Relaxed surfaces of Na2Sn2S3 (I213)

Miller indices refer to the conventional cell with roughly a = 8.8 Å. A slab's termination, or an adsorbate's site, needn't be the most stable one. Unless it was free, the lattice is the bulk crystal's, which may come from another functional.

A (321) slab (20 Na, 30 S and 20 Sn atoms), relaxed in r2SCAN with the first 28 atoms held:
70
Lattice="7.7028 0 0 -2.5676 19.2141 0 0 0 27.4739" pbc="T T F"
Sn -0.498 6.176 11.437
Na 3.077 6.176 11.437
S 4.319 17.373 11.492
S 4.319 8.764 11.598
Sn 2.734 15.339 11.59
Sn 5.301 2.834 12.164
S 3.383 1.154 12.57
S 0.816 16.53 12.842
Na 4.11 11.662 12.864
Sn 0.166 12.707 12.933
Na 1.542 3.297 13.103
Na 1.542 9.059 13.097
S 4.319 4.743 13.597
S 0.816 6.333 13.653
Sn -0.498 18.528 13.814
Na 3.077 18.528 13.814
S -0.816 10.511 13.869
S 6.887 1.901 13.975
Sn 5.301 8.477 13.967
Sn 5.301 15.186 14.541
S 3.383 13.506 14.947
Na 6.677 4.8 15.241
S 3.383 9.668 15.219
Sn 2.734 5.845 15.31
Na 4.11 2.197 15.474
Na 1.542 15.649 15.481
S 4.319 17.095 15.974
S 0.816 18.685 16.03
Sn 0.29 16.433 7.435
S -1.652 14.693 7.746
Na 4.394 17.069 8.352
S 6.145 0.514 8.646
Na 6.4 3.199 8.774
Sn 2.579 3.239 9
Sn 4.388 13.297 8.965
S 2.182 15.307 9.023
S -0.567 18.028 9.11
Na 0.374 13.203 9.211
S 4.312 4.791 9.407
Sn 2.687 9.618 9.818
Sn 0.182 0.332 10.349
S 0.715 8.119 10.302
S 0.729 4.116 10.502
Na 1.744 18.659 10.451
Na -1.027 10.141 10.95
Na -1.131 15.9 10.935
S 5.909 13.005 11.057
S 1.743 11.643 11.157
Na 5.616 11.665 16.171
S -0.753 14.194 16.152
S 1.735 3.672 16.306
Sn 2.087 11.681 16.262
Sn 0.015 1.713 16.402
Sn 0.343 8.512 17.04
S 6.033 6.762 17.302
S 5.825 3.1 17.532
Na -0.888 16.906 17.453
Sn 2.669 18.085 17.73
Na 4.212 8.844 17.808
Na 3.97 14.428 17.941
Sn 4.384 5.078 18.111
Na 0.428 5.16 18.346
S -0.728 10.544 18.393
Sn 0.362 13.622 18.418
S 3.423 11.562 18.493
S 1.618 15.942 18.528
S 1.845 7.555 18.753
Na 1.543 10.049 19.844
S -1.668 14.047 19.832
Sn 5.386 11.625 20.15

A (100) slab (12 Na, 18 S and 12 Sn atoms), relaxed in r2SCAN with the first 16 atoms held:
42
Lattice="8.8944 0 0 0 8.8944 0 0 0 28.1616" pbc="T T F"
S 5.258 0 11.857
S 3.637 4.447 11.857
Na 2.671 1.776 12.305
Na 6.223 2.671 12.305
S 0 2.224 13.27
Sn 0.287 4.735 13.793
Sn 8.607 8.607 13.793
S 6.671 5.258 14.081
S 2.224 8.084 14.081
Sn 4.16 4.735 14.368
Sn 4.735 8.607 14.368
S 4.447 2.224 14.891
Na 1.776 1.776 15.857
Na 7.118 2.671 15.857
S 8.084 0 16.304
S 0.811 4.447 16.304
S 0.411 4.969 7.157
Na 6.855 5.826 7.807
Na 1.728 7.155 8.047
S 4.382 6.659 8.761
Sn 4.157 4.104 9.343
Sn 4.654 0.234 9.366
Sn 0.321 4.185 9.416
S 2.152 0.761 9.702
S 6.624 3.709 9.76
Sn 8.638 0.37 10.366
S 8.788 6.803 10.379
Na 6.217 6.141 11.379
Na 2.582 7.036 11.426
Na 1.866 7.036 16.736
Na 7.125 6.141 16.783
Sn 4.704 0.37 17.796
S 4.554 6.803 17.783
S 6.718 3.709 18.401
S 2.295 0.761 18.46
Sn 4.126 4.185 18.745
Sn 8.688 0.234 18.795
Sn 0.29 4.104 18.819
S 0.065 6.659 19.401
Na 2.72 7.155 20.115
Na 6.486 5.826 20.355
S 4.036 4.969 21.004

A (321) slab (20 Na, 30 S and 20 Sn atoms), relaxed in r2SCAN with the first 28 atoms held:
70
Lattice="7.7028 0 0 -2.5676 19.2141 0 0 0 28.5088" pbc="T T F"
Sn 5.301 2.834 12.164
S 3.383 1.154 12.57
S 0.816 16.53 12.842
Na 4.11 11.662 12.864
Sn 0.166 12.707 12.933
Na 1.542 3.297 13.103
Na 1.542 9.059 13.097
S 4.319 4.743 13.597
S 0.816 6.333 13.653
Sn -0.498 18.528 13.814
Na 3.077 18.528 13.814
S -0.816 10.511 13.869
S 6.887 1.901 13.975
Sn 5.301 8.477 13.967
Sn 5.301 15.186 14.541
S 3.383 13.506 14.947
Na 6.677 4.8 15.241
S 3.383 9.668 15.219
Sn 2.734 5.845 15.31
Na 4.11 2.197 15.474
Na 1.542 15.649 15.481
S 4.319 17.095 15.974
S 0.816 18.685 16.03
S 1.752 3.649 16.247
Sn 2.07 11.666 16.191
Na 5.644 11.666 16.191
Sn 0.166 1.615 16.345
S -0.816 14.253 16.352
Sn -0.086 17.101 7.566
S -1.797 15.435 8.585
Na 4.414 17.728 8.675
S 1.847 0.088 8.758
S 1.862 16.254 8.959
Na 0.391 13.731 9.393
Sn 4.218 13.715 9.513
Sn 2.657 9.639 9.793
S 0.786 7.995 10.305
S 1.535 4.017 10.448
Na 1.421 18.668 10.482
Sn 0.948 1.483 10.714
Na -1.013 10.012 10.904
S 5.953 12.776 11.035
S 1.754 11.726 11.115
Sn -0.189 5.805 11.289
Sn 2.8 15.848 11.375
Na -1.483 16.053 11.352
S 4.081 17.934 11.366
Na 3.16 6.198 11.461
S 4.272 8.77 11.559
Sn 0.46 8.28 17.005
S 6.068 6.835 17.105
S 6.003 2.956 17.516
Na -0.99 17.139 17.579
Sn 2.73 18.013 17.819
Na 4.127 8.772 17.879
Na 4.104 14.558 17.928
Sn 4.506 4.976 18.133
S 3.565 11.742 18.314
S -0.505 10.214 18.419
S 1.729 15.841 18.368
Na 0.302 4.781 18.456
S 1.705 7.2 19.066
Sn -0.269 14.307 19.075
S -1.973 15.807 19.733
Na 1.891 10.222 19.916
Na 6.637 7.724 19.988
Sn 5.468 11.322 19.999
S 5.175 5.412 20.505
S 4.381 9.17 20.909
Sn 3.248 6.905 21.243

A (110) slab (16 Na, 24 S and 16 Sn atoms), relaxed in r2SCAN with the first 22 atoms held:
56
Lattice="7.7028 0 0 -2.5676 14.5245 0 0 0 27.3986" pbc="T T F"
Na 4.11 5.081 11.494
Na -1.026 12.344 11.494
Sn 2.07 1.816 12.127
Na 5.644 1.816 12.127
Na 0.509 9.078 12.127
Sn 4.637 9.078 12.127
Sn 0.166 5.212 12.534
Sn 2.734 12.474 12.534
S 5.951 6.931 12.7
S 0.816 14.194 12.7
S 3.383 3.385 13.699
S -1.752 10.647 13.699
S 6.887 2.147 14.698
S 1.752 9.409 14.698
Sn 2.734 7.028 14.865
Sn -2.402 14.29 14.865
Na 4.11 0.73 15.272
Sn 5.301 4.101 15.272
Na -1.026 7.993 15.272
Sn 0.166 11.363 15.272
Na 1.542 3.266 15.904
Na 4.11 10.528 15.904
S 6.041 0.559 8.025
Sn 5.42 3.065 8.468
Sn 0.088 10.783 8.542
S -0.946 13.064 8.482
S 4.253 6.046 8.646
Na 4.194 11.987 9.112
Na 1.842 4.514 9.202
Sn 3.037 8.018 9.186
Sn 0.387 0.649 9.405
Na 1.38 14.234 9.664
Na -1.108 6.871 9.786
S 5.857 9.673 9.933
S 3.523 2.543 10.097
S 1.753 11.235 10.447
S -0.654 3.85 10.467
S 1.541 6.775 10.945
S 4.444 13.952 11.433
S 3.37 13.296 16.155
S 0.808 6.192 16.474
S 1.861 0.435 16.801
S 4.349 7.325 16.823
S -0.885 10.273 17.364
S 4.481 3.091 17.539
Na 1.435 8.796 17.568
Na 6.833 1.334 17.851
Sn -0.824 5.152 18.17
Na 2.929 5.307 18.222
Na -1.38 12.76 18.517
S 3.241 10.364 18.743
Sn 5.192 8.862 18.796
Sn 2.613 12.919 18.753
Sn 2.697 1.611 18.87
S 0.834 3.458 18.877
S 4.391 14.037 19.863

A (211) slab (12 Na, 18 S and 12 Sn atoms), relaxed in r2SCAN with the first 17 atoms held:
42
Lattice="7.7028 0 0 0 12.5786 0 0 0 26.5138" pbc="T T F"
S 6.887 1.572 11.265
Sn 5.301 12.172 11.745
S 3.383 4.717 11.756
S 0.816 10.007 11.842
Na 1.542 6.922 11.876
S 4.319 8.435 12.087
S 3.383 0.999 12.749
S 6.887 5.716 12.995
Sn 2.07 3.145 13.326
Na 5.644 3.145 13.326
Sn 2.734 9.84 13.561
Na 6.677 8.801 13.691
Na 4.11 6.289 14.411
Sn 0.166 0 14.672
S 1.752 7.862 14.896
Sn 0.166 5.883 15.376
S 5.951 11.006 15.388
Sn 2.706 0.064 7.472
S 0.952 11.074 8.239
Na 6.929 0.533 8.551
S 1.767 2.26 8.67
S 1.463 7.251 9.194
S 4.433 12.129 9.32
Sn 7.55 8.986 9.527
Na 3.171 9.439 9.605
Na 4.093 2.386 10.239
Sn 0.579 3.665 10.301
Na 1.542 12.482 10.809
Sn 5.302 6.348 11.037
S 3.408 3.725 15.435
Na 3.972 0.436 15.505
S 7.002 2.179 15.745
S 5.988 7.348 16.37
Sn 4.383 9.364 16.691
Na 0.291 9.388 16.762
S 1.585 11.947 16.886
Na 1.756 2.291 17.185
Sn 5.3 3.484 17.186
Na 6.479 12.457 17.847
S 4.254 1.55 18.44
S 4.935 10.385 18.942
Sn 3.011 11.999 19.17
